Relaxed surfaces of TaNbC2 (R-3m)

Miller indices refer to the conventional cell with roughly a = 3.2 Å, c = 15.5 Å. A slab's termination, or an adsorbate's site, needn't be the most stable one. Unless it was free, the lattice is the bulk crystal's, which may come from another functional.

A (10-14) slab (14 C, 7 Nb and 7 Ta atoms), relaxed in r2SCAN:
28
Lattice="3.162 0 0 0 6.3268 0 0 0 28.3462" pbc="T T F"
C 0 3.182 7.416
C 0 6.313 7.446
Nb 1.581 1.589 7.618
Ta 1.581 4.744 7.614
C 1.581 1.564 9.689
C 1.581 4.763 9.658
Ta 0 0.013 9.774
Nb 0 3.149 9.775
Ta 1.581 1.578 11.913
Nb 1.581 4.748 11.909
C 0 0.018 11.957
C 0 3.143 11.982
C 1.581 1.599 14.163
Ta 0 3.161 14.173
C 1.581 4.722 14.183
Nb 0 6.324 14.173
Nb 1.581 1.573 16.437
C 0 3.178 16.364
Ta 1.581 4.743 16.433
C 0 6.303 16.389
Nb 0 3.172 18.571
Ta 0 6.308 18.572
C 1.581 1.558 18.688
C 1.581 4.757 18.658
Ta 1.581 1.577 20.732
Nb 1.581 4.733 20.728
C 0 0.008 20.9
C 0 3.139 20.93
